Relaxed structures from a DFT study of an O vacancy in amorphous In-Ga-Zn oxide (In:Ga:Zn = 1:1:4)

They can include metastable forms and reference structures, such as a clean host or a free molecule. Learned potentials proposed many of the starting structures, and made any amorphous part.

A periodic cell (Ga12In12O83Zn48, charge +2), relaxed in r2SCAN:
155
Lattice="12.4607 0 0 0 12.4607 0 0 0 12.4607" pbc="T T T"
O 1.895 2.323 0.049
O 7.523 7.882 0.041
Zn 3.774 3.129 0.074
O 2.596 9.948 0.137
Zn 9.341 10.559 0.086
O 11.166 11.587 0.075
Zn 2.317 0.466 0.168
Zn 1.361 5.562 0.152
O 7.804 11.709 0.259
Zn 7.6 5.947 0.406
Zn 6.92 2.824 0.543
In 2.425 8.003 0.54
O 4.141 0.092 0.764
O 3.114 4.815 0.834
In 0.087 3.123 1.136
Ga 4.459 6.006 1.161
O 0.75 7.078 1.247
O 8.517 1.979 1.39
O 10.539 4.064 1.398
O 5.503 9.919 1.427
O 1.078 11.87 1.432
O 5.257 2.969 1.482
O 10.071 9.29 1.481
Zn 3.745 10.804 1.516
Ga 11.759 12.436 1.591
Ga 10.567 5.923 1.671
Zn 8.39 8.358 1.742
O 6.119 5.79 1.81
O 8.84 6.445 1.914
Zn 8.082 0.206 2.025
O 11.491 1.674 2.127
Zn 4.822 1.185 2.23
O 3.587 7.275 2.248
Zn 5.233 8.336 2.586
Zn 2.809 3.732 2.679
O 0.931 4.069 2.749
O 3.216 1.857 3.038
In 9.588 2.861 2.981
O 6.314 0.274 3.1
Zn 0.537 7.609 3.082
Zn 5.843 3.896 3.24
Zn 7.488 6.049 3.2
O 7.106 8.584 3.195
O 2.937 10.417 3.165
Zn 6.717 10.66 3.23
Ga 1.186 11.005 3.205
O 0.205 9.445 3.306
O 11.612 11.745 3.3
O 11.266 6.465 3.388
O 8.667 11.22 3.354
O 7.818 4.059 3.463
In 10.562 9.943 3.45
O 4.066 4.81 3.683
Ga 3.435 6.496 4.158
In 12.436 4.9 4.355
O 1.581 6.628 4.421
Zn 11.63 0.743 4.499
O 4.627 7.903 4.492
O 9.674 1.371 4.561
O 1.455 12.388 4.596
Ga 2.798 1.231 4.668
O 10.55 3.946 4.655
Zn 3.89 9.826 4.674
Zn 5.995 1.25 4.809
O 8.081 6.616 4.953
Zn 10.07 7.049 4.998
O 5.813 10.267 4.971
Zn 8.648 4.694 5.143
Zn 8.619 12.242 5.052
O 5.671 3.111 5.154
In 6.592 8.259 5.296
O 10.529 8.91 5.281
O 2.271 2.72 5.628
Zn 3.857 3.865 5.614
O 4.22 0.57 5.735
O 3.491 5.79 6.12
O 7.066 0.399 6.242
O 2.825 10.41 6.203
O 11.979 1.359 6.253
In 10.163 2.516 6.389
O 0.506 4.897 6.389
Zn 5.535 11.581 6.356
Ga 1.53 11.729 6.369
Zn 1.655 6.468 6.46
O 8.493 3.681 6.716
O 12.409 10.955 6.679
O 9.409 11.455 6.681
Zn 12.139 9.085 6.756
Zn 9.375 9.56 6.818
O 10.072 6.311 6.856
O 7.743 8.512 7.043
In 6.506 3.451 7.143
O 6.399 5.571 7.127
In 0.884 2.764 7.208
O 4.934 8.072 7.238
Ga 4.755 6.265 7.38
Zn 8.106 6.442 7.372
O 1.293 8.057 7.547
Zn 11.084 12.192 7.491
Zn 3.804 1.289 7.572
O 4.391 3.227 7.638
O 1.921 0.558 7.706
Zn 11.512 5.262 7.665
In 3.291 9.225 7.752
Zn 8.242 0.151 7.856
O 11.42 3.386 7.996
O 5.174 10.636 8.037
O 9.792 1.308 8.168
O 10.736 8.959 8.169
Zn 6.349 9 8.318
Zn 10.216 7.222 8.724
O 1.86 3.425 8.996
O 3.933 5.83 8.986
O 4.939 0.868 9.127
Ga 3.575 4.02 9.12
O 6.97 3.232 9.199
Zn 0.925 0.165 9.362
O 8.567 6.444 9.403
O 11.886 6.368 9.353
Ga 5.726 11.69 9.442
O 11.604 11.68 9.371
Ga 10.586 2.448 9.471
O 7.53 11.946 9.504
In 0.932 7.813 9.724
O 2.94 8.907 9.741
Zn 10.96 9.956 9.822
Zn 8.158 4.568 10.017
O 12.255 1.695 10.117
Ga 5.728 2.249 10.112
O 6.384 8.432 10.081
O 10.032 3.988 10.391
Zn 3.833 7.074 10.413
Zn 8.225 7.968 10.615
Zn 1.141 2.951 10.721
O 4.321 3.329 10.68
Zn 3.183 10.555 10.806
Zn 11.272 5.371 10.943
O 1.812 11.933 10.948
Zn 11.151 0.253 10.966
O 5.114 10.903 11.026
Zn 8.142 0.458 11.08
O 9.702 1.526 11.084
O 12.426 9.156 11.085
O 9.621 9.295 11.066
O 2.005 6.793 11.194
O 6.453 1.434 11.601
O 0.2 4.272 11.836
O 7.788 4.282 12.001
In 5.842 9.028 11.979
Zn 0.701 10.673 12.112
O 4.481 7.353 12.219
Zn 9.506 3.175 12.258
Zn 11.039 8.383 12.312
O 10.757 6.525 12.402
Zn 5.852 12.149 12.418

A periodic cell (Ga12In12O83Zn48, charge +2), relaxed in HSE06:
155
Lattice="12.4607 0 0 0 12.4607 0 0 0 12.4607" pbc="T T T"
O 7.516 7.883 0.027
O 1.897 2.318 0.055
Zn 3.772 3.134 0.068
O 2.57 9.931 0.136
Zn 9.352 10.575 0.09
O 11.197 11.583 0.07
Zn 2.318 0.458 0.172
Zn 1.365 5.567 0.152
O 7.812 11.723 0.264
Zn 7.588 5.953 0.406
Zn 6.916 2.825 0.539
In 2.445 7.994 0.538
O 4.142 0.076 0.772
O 3.116 4.81 0.842
In 0.095 3.129 1.139
Ga 4.454 5.999 1.17
O 0.793 7.075 1.263
O 8.515 1.998 1.403
O 10.547 4.073 1.412
O 5.479 9.882 1.378
O 5.257 2.969 1.486
O 10.06 9.303 1.488
Zn 3.74 10.78 1.508
O 1.095 11.873 1.45
Ga 11.783 12.434 1.587
Ga 10.572 5.927 1.672
Zn 8.381 8.359 1.729
O 6.117 5.823 1.81
O 8.848 6.454 1.9
Zn 8.074 0.221 2.026
O 11.468 1.676 2.043
Zn 4.813 1.179 2.224
O 3.6 7.278 2.245
Zn 5.26 8.33 2.572
Zn 2.806 3.729 2.693
O 0.922 4.033 2.774
In 9.597 2.866 2.981
O 6.311 0.279 3.108
O 3.239 1.866 3.077
Zn 0.544 7.622 3.085
Zn 7.515 6.01 3.18
O 7.12 8.634 3.194
O 2.947 10.415 3.172
Ga 1.202 11.006 3.206
Zn 5.835 3.875 3.255
O 0.203 9.461 3.304
Zn 6.742 10.685 3.281
O 11.616 11.76 3.295
O 11.272 6.463 3.386
In 10.57 9.963 3.439
O 8.686 11.246 3.364
O 7.817 4.045 3.467
O 4.068 4.813 3.683
Ga 3.446 6.498 4.152
In 12.423 4.904 4.344
O 1.596 6.636 4.415
Zn 11.634 0.72 4.532
O 4.652 7.889 4.486
O 9.699 1.387 4.563
O 1.465 12.38 4.608
Ga 2.802 1.224 4.69
O 10.547 3.951 4.651
Zn 3.888 9.809 4.684
Zn 5.989 1.245 4.834
O 8.077 6.613 4.931
Zn 10.058 7.066 4.996
O 5.807 10.253 4.983
Zn 8.644 4.689 5.148
Zn 8.638 12.262 5.062
O 5.671 3.109 5.17
In 6.609 8.256 5.262
O 10.51 8.926 5.254
Zn 3.858 3.864 5.621
O 4.219 0.557 5.748
O 2.284 2.702 5.665
O 3.494 5.788 6.119
O 7.071 0.382 6.239
O 2.812 10.383 6.214
O 11.982 1.375 6.268
In 10.168 2.523 6.39
O 0.498 4.9 6.365
Zn 1.657 6.466 6.443
Zn 5.539 11.569 6.364
Ga 1.538 11.72 6.378
O 8.48 3.652 6.701
O 12.41 10.963 6.677
O 9.414 11.461 6.69
O 10.061 6.309 6.849
Zn 12.139 9.1 6.773
Zn 9.37 9.564 6.801
O 7.725 8.517 7.015
O 6.395 5.581 7.128
In 0.877 2.774 7.209
In 6.503 3.473 7.152
O 4.898 8.066 7.257
Ga 4.748 6.263 7.381
Zn 8.095 6.466 7.384
Zn 11.083 12.195 7.502
Zn 3.795 1.289 7.579
O 4.403 3.224 7.646
O 1.283 8.044 7.558
O 1.924 0.534 7.715
Zn 11.512 5.265 7.651
In 3.274 9.216 7.763
Zn 8.247 0.158 7.859
O 11.419 3.392 7.99
O 5.165 10.638 8.045
O 9.792 1.325 8.163
O 10.721 8.963 8.159
Zn 6.327 8.999 8.296
Zn 10.226 7.216 8.71
O 1.863 3.412 8.991
O 3.935 5.815 8.984
O 4.939 0.867 9.128
Ga 3.574 4.01 9.116
O 6.957 3.242 9.198
O 11.885 6.365 9.349
Zn 0.923 0.16 9.37
O 8.571 6.455 9.402
Ga 5.721 11.69 9.443
O 11.599 11.685 9.376
Ga 10.587 2.451 9.469
O 7.519 11.962 9.502
In 0.924 7.804 9.726
O 2.922 8.905 9.738
Zn 10.957 9.956 9.812
Zn 8.161 4.569 10.027
O 12.251 1.699 10.11
Ga 5.724 2.248 10.106
O 6.394 8.461 10.069
O 10.035 3.984 10.393
Zn 3.809 7.058 10.407
Zn 8.22 7.987 10.606
Zn 1.135 2.947 10.723
O 4.318 3.324 10.674
Zn 3.18 10.545 10.817
Zn 11.277 5.365 10.947
Zn 11.149 0.263 10.968
O 5.11 10.898 11.019
O 1.81 11.927 10.953
Zn 8.129 0.47 11.082
O 9.699 1.525 11.079
O 12.416 9.144 11.06
O 9.618 9.309 11.066
O 1.994 6.799 11.192
O 6.439 1.436 11.598
O 0.208 4.268 11.848
O 7.79 4.286 12.005
In 5.829 9.003 11.96
Zn 0.694 10.664 12.093
O 4.475 7.331 12.209
Zn 9.505 3.17 12.267
Zn 11.015 8.39 12.294
O 10.797 6.529 12.414
Zn 5.848 12.134 12.41

A periodic cell (Ga12In12O83Zn48, charge +2), relaxed in r2SCAN:
155
Lattice="12.4607 0 0 0 12.4607 0 0 0 12.4607" pbc="T T T"
O 1.981 2.34 0.009
Zn 2.331 0.469 0.133
Zn 3.805 3.15 0.079
Zn 1.366 5.589 0.147
O 7.53 7.825 0.055
O 2.547 9.952 0.13
Zn 9.376 10.502 0.066
O 7.854 11.679 0.261
Zn 7.625 5.884 0.434
Zn 6.938 2.799 0.531
In 2.443 8.002 0.538
O 4.164 0.087 0.739
O 11.418 1.532 0.701
O 3.098 4.816 0.884
In 0.143 3.115 1.097
Ga 4.457 6.003 1.184
O 0.769 7.098 1.279
O 5.505 9.92 1.397
Ga 11.828 12.402 1.416
O 8.528 1.986 1.465
O 5.279 2.961 1.484
O 10.067 9.257 1.5
Zn 3.75 10.807 1.474
O 1.171 11.974 1.504
O 10.608 4.015 1.577
Ga 10.57 5.889 1.712
O 6.115 5.759 1.823
Zn 8.396 8.324 1.758
Zn 8.118 0.188 2.029
O 8.841 6.405 1.951
Zn 4.832 1.172 2.212
O 3.595 7.29 2.257
Zn 5.223 8.363 2.592
Zn 2.799 3.709 2.693
O 0.889 3.805 2.873
O 6.321 0.264 3.099
O 3.257 1.847 3.07
In 9.44 2.977 3.092
Zn 0.504 7.707 3.096
Zn 7.448 6.089 3.225
O 7.09 8.596 3.192
O 3.003 10.413 3.154
Zn 6.715 10.665 3.245
Ga 1.287 11.06 3.172
O 11.464 11.969 3.15
Zn 5.804 3.9 3.252
O 0.197 9.582 3.299
O 11.286 6.502 3.402
In 10.559 10.052 3.419
O 8.656 11.227 3.374
O 7.747 4.125 3.586
O 4.033 4.815 3.691
Ga 3.42 6.51 4.155
In 12.416 4.909 4.341
O 1.559 6.649 4.396
O 9.706 1.402 4.545
O 4.625 7.905 4.501
Zn 11.656 0.598 4.648
O 1.436 12.388 4.597
Ga 2.796 1.235 4.69
O 10.507 4.016 4.714
Zn 3.905 9.821 4.693
Zn 5.962 1.247 4.801
O 8.08 6.688 4.949
Zn 10.07 7.111 4.993
O 5.823 10.269 4.991
Zn 8.613 12.285 5.048
O 5.634 3.098 5.166
O 10.535 8.968 5.243
Zn 8.641 4.816 5.268
In 6.586 8.268 5.32
Zn 3.842 3.873 5.629
O 2.279 2.703 5.676
O 4.205 0.544 5.75
O 3.474 5.801 6.118
O 7.058 0.416 6.233
O 2.781 10.369 6.185
O 11.988 1.371 6.302
In 10.167 2.533 6.387
O 0.491 4.904 6.378
Zn 1.635 6.476 6.442
Zn 5.543 11.587 6.369
Ga 1.53 11.718 6.381
O 12.366 10.994 6.622
O 8.48 3.662 6.735
O 9.408 11.466 6.658
O 10.036 6.328 6.845
Zn 12.13 9.117 6.753
Zn 9.366 9.572 6.801
O 6.399 5.577 7.107
O 7.739 8.526 7.078
In 0.875 2.792 7.237
In 6.499 3.446 7.153
O 4.942 8.075 7.234
Ga 4.751 6.267 7.37
Zn 8.077 6.475 7.459
O 1.279 8.059 7.537
Zn 3.793 1.298 7.581
Zn 11.476 5.267 7.64
Zn 11.058 12.18 7.562
O 1.937 0.521 7.715
O 4.399 3.231 7.652
In 3.289 9.219 7.75
Zn 8.23 0.15 7.843
O 11.397 3.399 8.001
O 5.139 10.631 8.036
O 9.781 1.299 8.13
O 10.725 8.968 8.15
Zn 6.337 9.013 8.344
Zn 10.228 7.233 8.733
O 1.88 3.436 9.002
O 3.937 5.84 8.981
O 4.936 0.875 9.137
Ga 3.594 4.028 9.137
O 6.99 3.218 9.21
O 11.873 6.33 9.344
Zn 0.912 0.147 9.353
O 8.607 6.383 9.432
Ga 5.694 11.687 9.438
O 11.6 11.675 9.419
Ga 10.58 2.399 9.462
O 7.506 11.866 9.451
In 0.951 7.743 9.696
O 2.956 8.89 9.736
Zn 10.949 9.947 9.829
O 12.277 1.693 10.063
Ga 5.747 2.245 10.127
Zn 8.221 4.48 10.093
O 6.361 8.356 10.083
Zn 3.876 7.084 10.411
O 10.078 3.894 10.478
Zn 8.216 7.897 10.627
Zn 1.141 2.943 10.719
O 4.371 3.362 10.69
Zn 3.205 10.535 10.804
Zn 11.261 5.336 10.948
O 1.831 11.914 10.928
Zn 8.125 0.356 11.023
O 9.654 1.421 10.972
O 12.413 9.049 11.014
O 5.133 10.874 11.026
Zn 11.23 0.315 11.103
O 9.615 9.221 11.052
O 2.04 6.786 11.194
O 6.477 1.395 11.599
O 0.238 4.298 11.826
In 5.87 8.994 11.983
Zn 0.694 10.597 11.962
O 7.873 4.219 12.056
O 4.488 7.343 12.237
Zn 9.635 2.917 12.347
Zn 11.042 8.332 12.3
O 10.776 6.471 12.442
Zn 5.884 12.112 12.431
O 11.294 11.327 12.451

A periodic cell (Ga12In12O83Zn48, charge +2), relaxed in HSE06:
155
Lattice="12.4607 0 0 0 12.4607 0 0 0 12.4607" pbc="T T T"
O 1.983 2.334 0.013
O 7.52 7.824 0.042
Zn 2.332 0.461 0.142
Zn 3.803 3.153 0.07
O 2.525 9.937 0.128
Zn 9.386 10.517 0.075
Zn 1.366 5.595 0.153
O 7.86 11.694 0.266
Zn 7.611 5.887 0.433
Zn 6.937 2.796 0.529
In 2.462 7.995 0.535
O 4.166 0.07 0.75
O 11.444 1.52 0.72
O 3.101 4.811 0.885
In 0.143 3.109 1.095
Ga 4.453 5.995 1.189
O 0.807 7.104 1.289
O 5.478 9.881 1.347
Ga 11.855 12.393 1.427
O 8.531 1.999 1.475
O 5.279 2.958 1.485
O 10.054 9.268 1.51
Zn 3.742 10.784 1.469
O 1.19 11.979 1.536
O 10.61 4.012 1.584
Ga 10.574 5.884 1.71
Zn 8.385 8.323 1.745
O 6.112 5.777 1.822
O 8.848 6.409 1.934
Zn 8.111 0.199 2.031
Zn 4.823 1.167 2.209
O 3.608 7.289 2.251
Zn 5.243 8.361 2.581
Zn 2.791 3.706 2.7
O 0.877 3.805 2.867
O 6.319 0.269 3.107
O 3.275 1.857 3.103
In 9.44 2.982 3.093
Zn 0.512 7.712 3.096
Zn 7.473 6.056 3.209
O 7.1 8.637 3.191
O 3.012 10.396 3.162
Ga 1.304 11.049 3.184
O 11.46 11.971 3.153
Zn 5.794 3.885 3.26
O 0.196 9.589 3.306
Zn 6.741 10.688 3.301
O 11.292 6.491 3.397
In 10.563 10.062 3.413
O 8.672 11.248 3.388
O 7.746 4.113 3.583
O 4.03 4.816 3.688
Ga 3.43 6.509 4.149
In 12.405 4.905 4.327
O 1.574 6.655 4.391
O 9.719 1.421 4.547
O 4.647 7.889 4.495
Zn 11.66 0.611 4.644
O 1.451 12.377 4.609
Ga 2.8 1.229 4.707
O 10.505 4.018 4.708
Zn 3.902 9.802 4.707
Zn 5.96 1.244 4.825
O 8.076 6.683 4.932
Zn 10.062 7.12 4.991
O 5.816 10.255 5.006
Zn 8.633 12.303 5.061
O 5.639 3.1 5.178
O 10.519 8.977 5.223
Zn 8.637 4.808 5.268
In 6.6 8.265 5.291
Zn 3.844 3.87 5.633
O 2.287 2.69 5.7
O 4.205 0.537 5.761
O 3.479 5.799 6.116
O 7.062 0.4 6.232
O 2.775 10.351 6.201
O 11.991 1.387 6.298
In 10.17 2.538 6.387
O 0.483 4.904 6.351
Zn 1.638 6.471 6.424
Zn 5.545 11.579 6.378
Ga 1.537 11.711 6.39
O 12.375 10.998 6.64
O 8.469 3.638 6.717
O 9.414 11.471 6.67
O 10.028 6.325 6.839
Zn 12.13 9.127 6.77
Zn 9.364 9.575 6.787
O 7.723 8.531 7.05
O 6.396 5.587 7.11
In 0.869 2.8 7.231
In 6.497 3.469 7.158
O 4.909 8.071 7.247
Ga 4.745 6.267 7.37
Zn 8.068 6.497 7.465
O 1.274 8.045 7.545
Zn 3.784 1.298 7.588
Zn 11.478 5.265 7.626
Zn 11.06 12.186 7.57
O 1.939 0.502 7.724
O 4.409 3.228 7.655
Zn 8.237 0.158 7.846
In 3.277 9.212 7.761
O 11.401 3.399 7.992
O 5.133 10.634 8.045
O 9.785 1.315 8.127
O 10.712 8.97 8.145
Zn 6.318 9.013 8.322
Zn 10.239 7.225 8.719
O 1.883 3.423 8.991
O 3.937 5.826 8.976
O 4.936 0.874 9.138
Ga 3.594 4.018 9.129
O 6.978 3.226 9.206
O 11.875 6.325 9.337
Zn 0.908 0.147 9.363
O 8.608 6.401 9.428
Ga 5.694 11.69 9.44
O 11.592 11.687 9.431
Ga 10.584 2.403 9.461
O 7.499 11.889 9.453
In 0.94 7.738 9.693
O 2.938 8.891 9.733
Zn 10.942 9.954 9.819
O 12.275 1.701 10.063
Ga 5.744 2.243 10.12
Zn 8.218 4.487 10.09
O 6.375 8.385 10.071
Zn 3.843 7.066 10.404
O 10.076 3.9 10.464
Zn 8.212 7.918 10.62
Zn 1.142 2.945 10.719
O 4.367 3.356 10.68
Zn 3.204 10.53 10.813
Zn 11.27 5.328 10.95
O 1.828 11.909 10.934
Zn 8.119 0.375 11.029
O 9.657 1.431 10.977
O 12.398 9.04 10.987
O 5.13 10.87 11.018
Zn 11.235 0.335 11.121
O 9.612 9.237 11.057
O 2.022 6.796 11.192
O 6.463 1.396 11.596
O 0.246 4.294 11.84
Zn 0.686 10.582 11.935
In 5.854 8.969 11.962
O 7.869 4.222 12.054
O 4.478 7.319 12.222
Zn 9.62 2.932 12.343
Zn 11.017 8.335 12.284
Zn 5.88 12.096 12.423
O 10.813 6.471 12.453
O 11.314 11.332 12.458

A periodic cell (Ga12In12O83Zn48, charge +2), relaxed in r2SCAN:
155
Lattice="12.4607 0 0 0 12.4607 0 0 0 12.4607" pbc="T T T"
O 1.978 2.369 0.021
Zn 9.359 10.51 0.049
Zn 2.353 0.496 0.126
Zn 3.804 3.202 0.082
Zn 1.312 5.645 0.119
O 7.578 8.003 0.051
O 2.56 9.995 0.124
O 7.847 11.709 0.257
Zn 7.531 6.075 0.404
Zn 6.965 2.913 0.492
In 2.415 8.048 0.53
O 4.175 0.116 0.755
O 11.387 1.62 0.789
O 3.057 4.846 0.883
In 0.18 3.173 1.13
Ga 4.389 6.049 1.196
O 0.706 7.161 1.239
O 8.536 2.056 1.424
O 5.497 9.894 1.414
Ga 11.813 12.447 1.384
O 5.303 3.061 1.495
O 10.103 9.301 1.484
Zn 3.779 10.812 1.488
O 1.154 12.012 1.461
O 10.638 4.065 1.624
Ga 10.543 5.929 1.696
Zn 8.428 8.386 1.797
O 6.053 6.225 1.871
O 8.812 6.446 1.927
Zn 8.115 0.244 2.004
Zn 4.851 1.239 2.189
O 3.505 7.339 2.254
Zn 5.364 8.236 2.526
Zn 2.803 3.758 2.713
O 0.899 3.823 2.925
O 6.333 0.321 3.083
O 3.292 1.908 3.083
In 9.448 3.021 3.094
Zn 0.493 7.74 3.079
Ga 1.26 11.117 3.15
O 11.507 12.005 3.134
Zn 7.457 6.053 3.215
O 7.18 8.727 3.236
O 2.985 10.509 3.158
Zn 6.716 10.712 3.238
Zn 5.778 3.857 3.328
O 0.199 9.616 3.289
O 8.68 11.303 3.346
O 11.263 6.544 3.393
In 10.564 10.102 3.411
O 7.714 4.128 3.575
O 4.059 4.871 3.666
Ga 3.412 6.563 4.125
In 12.387 4.958 4.341
O 1.543 6.677 4.388
O 4.666 7.918 4.448
O 9.724 1.439 4.53
Zn 11.681 0.641 4.639
Zn 3.914 9.816 4.631
O 1.425 12.454 4.579
Ga 2.796 1.28 4.689
O 10.485 4.063 4.732
Zn 5.949 1.256 4.807
O 8.061 6.703 4.931
Zn 10.042 7.15 4.978
O 5.807 10.311 4.984
Zn 8.614 12.326 5.032
O 5.602 3.108 5.197
O 10.519 9.001 5.225
Zn 8.637 4.859 5.294
In 6.601 8.319 5.301
Zn 3.821 3.916 5.65
O 4.195 0.574 5.749
O 2.27 2.74 5.686
O 3.465 5.84 6.101
O 2.779 10.371 6.141
O 7.053 0.431 6.224
O 11.98 1.422 6.306
Ga 1.543 11.73 6.343
In 10.154 2.558 6.394
O 0.467 4.934 6.384
Zn 1.624 6.504 6.429
Zn 5.521 11.607 6.364
O 12.358 11.028 6.522
O 9.407 11.494 6.639
O 8.45 3.653 6.707
Zn 12.126 9.153 6.712
O 10.004 6.347 6.832
Zn 9.36 9.601 6.788
O 6.389 5.598 7.129
O 7.731 8.556 7.078
In 0.852 2.84 7.239
In 6.483 3.468 7.175
O 4.929 8.104 7.216
Ga 4.74 6.298 7.362
Zn 8.053 6.516 7.482
O 1.259 8.084 7.527
Zn 11.071 12.206 7.509
Zn 3.786 1.332 7.577
Zn 11.449 5.301 7.638
O 1.949 0.524 7.685
O 4.379 3.267 7.66
In 3.273 9.246 7.729
Zn 8.226 0.167 7.83
O 11.358 3.439 8.042
O 5.11 10.658 8.033
O 9.78 1.31 8.129
O 10.733 8.982 8.117
Zn 6.314 9.04 8.337
Zn 10.221 7.263 8.724
O 1.857 3.45 9.01
O 3.904 5.872 8.966
O 4.922 0.912 9.142
Ga 3.568 4.059 9.141
O 6.999 3.22 9.21
Zn 0.957 0.177 9.327
O 11.673 11.643 9.319
O 11.844 6.337 9.362
O 8.614 6.413 9.442
Ga 5.671 11.72 9.426
O 7.484 11.879 9.428
Ga 10.554 2.406 9.481
In 0.936 7.758 9.681
O 2.945 8.916 9.718
Zn 10.984 9.942 9.799
O 12.265 1.689 10.058
Ga 5.737 2.283 10.135
Zn 8.171 4.527 10.148
O 6.356 8.38 10.075
Zn 3.867 7.111 10.404
O 10.007 3.83 10.612
Zn 8.224 7.959 10.611
Zn 1.118 2.948 10.729
O 4.344 3.383 10.688
Zn 3.197 10.554 10.786
O 9.682 1.32 10.945
O 1.841 11.952 10.918
Zn 11.24 0.207 10.965
Zn 8.09 0.358 11.005
Zn 11.196 5.325 10.954
O 12.436 9.084 11.014
O 9.645 9.262 11.022
O 5.123 10.917 11.024
O 2.025 6.815 11.183
O 6.483 1.446 11.608
O 0.211 4.312 11.826
O 7.525 4.457 11.981
In 5.848 9.039 11.971
Zn 0.712 10.636 11.979
O 4.46 7.379 12.225
Zn 11.076 8.357 12.306
Zn 9.802 2.702 12.399
O 10.744 6.502 12.423
O 11.292 11.371 12.425
Zn 5.882 12.157 12.425

A periodic cell (Ga12In12O83Zn48, charge +2), relaxed in HSE06:
155
Lattice="12.4607 0 0 0 12.4607 0 0 0 12.4607" pbc="T T T"
O 1.98 2.365 0.025
O 7.566 7.996 0.038
Zn 2.349 0.488 0.135
Zn 3.804 3.205 0.071
Zn 1.318 5.652 0.124
O 2.534 9.984 0.128
Zn 9.367 10.531 0.056
O 7.851 11.725 0.262
Zn 7.521 6.073 0.407
Zn 6.962 2.913 0.488
In 2.435 8.043 0.531
O 4.173 0.102 0.763
O 11.407 1.619 0.799
O 3.068 4.843 0.884
In 0.187 3.17 1.13
Ga 4.391 6.046 1.202
O 0.749 7.162 1.254
O 8.543 2.069 1.43
O 5.478 9.863 1.375
Ga 11.834 12.447 1.394
O 5.302 3.051 1.496
O 10.088 9.317 1.491
Zn 3.776 10.794 1.484
O 1.168 12.032 1.498
O 10.65 4.065 1.643
Ga 10.55 5.926 1.7
Zn 8.417 8.386 1.779
O 6.053 6.219 1.872
O 8.822 6.451 1.912
Zn 8.102 0.255 2.009
Zn 4.838 1.232 2.187
O 3.518 7.338 2.253
Zn 5.372 8.237 2.518
Zn 2.802 3.756 2.718
O 0.894 3.826 2.919
O 6.329 0.326 3.091
O 3.308 1.916 3.115
In 9.447 3.03 3.094
Zn 0.5 7.749 3.082
O 11.48 12.018 3.131
Zn 7.477 6.048 3.2
O 7.181 8.74 3.232
O 2.996 10.49 3.163
Ga 1.283 11.109 3.157
Zn 5.773 3.85 3.33
O 0.195 9.631 3.287
Zn 6.738 10.727 3.284
O 11.271 6.538 3.392
In 10.568 10.115 3.403
O 8.684 11.316 3.359
O 7.716 4.128 3.565
O 4.057 4.872 3.668
Ga 3.42 6.56 4.123
In 12.379 4.955 4.327
O 1.557 6.686 4.387
O 9.729 1.462 4.532
O 4.68 7.905 4.451
Zn 11.681 0.655 4.632
Zn 3.91 9.799 4.647
O 1.437 12.442 4.588
Ga 2.799 1.274 4.705
O 10.484 4.066 4.727
Zn 5.947 1.255 4.829
O 8.061 6.7 4.922
Zn 10.038 7.158 4.98
O 5.803 10.294 4.994
Zn 8.631 12.343 5.042
O 5.612 3.111 5.205
O 10.505 9.011 5.203
Zn 8.627 4.849 5.285
In 6.61 8.313 5.277
O 2.279 2.726 5.71
Zn 3.827 3.91 5.653
O 4.196 0.565 5.757
O 3.469 5.835 6.103
O 7.055 0.414 6.222
O 2.771 10.352 6.159
O 11.982 1.439 6.3
Ga 1.548 11.721 6.349
In 10.156 2.566 6.393
O 0.461 4.933 6.359
Zn 1.628 6.499 6.415
Zn 5.523 11.597 6.369
O 12.365 11.03 6.535
O 9.412 11.5 6.647
O 8.44 3.636 6.69
Zn 12.126 9.163 6.731
O 10.001 6.348 6.832
Zn 9.357 9.604 6.772
O 6.385 5.608 7.131
O 7.714 8.562 7.051
In 0.845 2.851 7.231
In 6.483 3.491 7.179
O 4.897 8.099 7.234
Ga 4.733 6.297 7.365
Zn 8.048 6.533 7.485
O 1.253 8.068 7.538
Zn 11.073 12.213 7.51
Zn 3.778 1.329 7.581
Zn 11.453 5.299 7.626
O 1.953 0.5 7.692
O 4.39 3.263 7.663
In 3.262 9.241 7.742
Zn 8.232 0.174 7.831
O 11.361 3.439 8.031
O 5.105 10.66 8.04
O 9.782 1.327 8.123
O 10.718 8.984 8.11
Zn 6.297 9.039 8.318
Zn 10.231 7.255 8.712
O 1.859 3.438 8.997
O 3.907 5.857 8.967
O 4.921 0.908 9.141
Ga 3.567 4.05 9.133
O 6.989 3.224 9.203
Zn 0.956 0.174 9.332
O 11.666 11.652 9.325
O 11.845 6.332 9.358
O 8.615 6.429 9.439
Ga 5.67 11.72 9.427
O 7.477 11.897 9.428
Ga 10.559 2.408 9.477
In 0.927 7.75 9.682
O 2.929 8.919 9.718
Zn 10.974 9.946 9.786
O 12.265 1.695 10.055
Ga 5.733 2.28 10.125
O 6.362 8.409 10.067
Zn 8.169 4.527 10.153
Zn 3.842 7.099 10.4
O 10.01 3.827 10.606
Zn 8.216 7.977 10.603
Zn 1.117 2.95 10.728
O 4.338 3.374 10.675
Zn 3.196 10.55 10.8
O 9.686 1.319 10.942
O 1.835 11.946 10.925
Zn 11.246 0.218 10.969
Zn 8.082 0.373 11.007
Zn 11.204 5.316 10.96
O 12.417 9.073 10.987
O 9.638 9.281 11.027
O 5.121 10.913 11.018
O 2.013 6.826 11.182
O 6.472 1.448 11.601
O 0.223 4.31 11.841
O 7.513 4.459 11.976
In 5.838 9.019 11.957
Zn 0.703 10.618 11.951
O 4.454 7.365 12.218
Zn 11.041 8.362 12.284
Zn 9.816 2.68 12.403
O 10.784 6.501 12.437
O 11.316 11.381 12.43
Zn 5.875 12.149 12.415
